Relaxed crystal structures

ZnBeO2 (I-42d), relaxed in vdW-DF3-opt2:
{"group": "I-42d", "cell": {"a": 4.271, "c": 7.966}, "sites": [["Zn", "4a", 0, 0, 0], ["Be", "4b", 0, 0, 0.5], ["O", "8d", 0.3127, 0.25, 0.125]]}

BaSrO2 (R-3m), relaxed in vdW-DF3-opt2:
{"group": "R-3m", "cell": {"a": 3.764, "c": 18.547}, "sites": [["Ba", "3a", 0, 0, 0], ["Sr", "3b", 0, 0, 0.5], ["O", "6c", 0, 0, 0.2449]]}

PbAuO2 (P-1), relaxed in vdW-DF3-opt2:
{"group": "P-1", "cell": {"a": 3.651, "b": 5.556, "c": 6.855, "alpha": 86.83, "beta": 83.17, "gamma": 88.73}, "sites": [["Pb", "2i", 0.3182, 0.5076, 0.2562], ["Au", "1a", 0, 0, 0], ["Au", "1b", 0, 0, 0.5], ["O", "2i", 0.12, 0.8197, 0.7515], ["O", "2i", 0.2202, 0.3114, 0.5641]]}

LiNbO2 (P63/mmc), relaxed in vdW-DF3-opt2:
{"group": "P6_3/mmc", "cell": {"a": 2.904, "c": 10.411}, "sites": [["Li", "2a", 0, 0, 0], ["Nb", "2c", "1/3", "2/3", 0.25], ["O", "4f", "1/3", "2/3", 0.6227]]}

ZnBeO2 (Pna21), relaxed in vdW-DF3-opt2:
{"group": "Pna2_1", "cell": {"a": 5.064, "b": 5.987, "c": 4.812}, "sites": [["Zn", "4a", 0.0898, 0.6234, 0.995], ["Be", "4a", 0.0712, 0.1253, -0.0028], ["O", "4a", 0.0512, 0.0956, 0.3393], ["O", "4a", 0.1104, 0.6536, 0.4065]]}
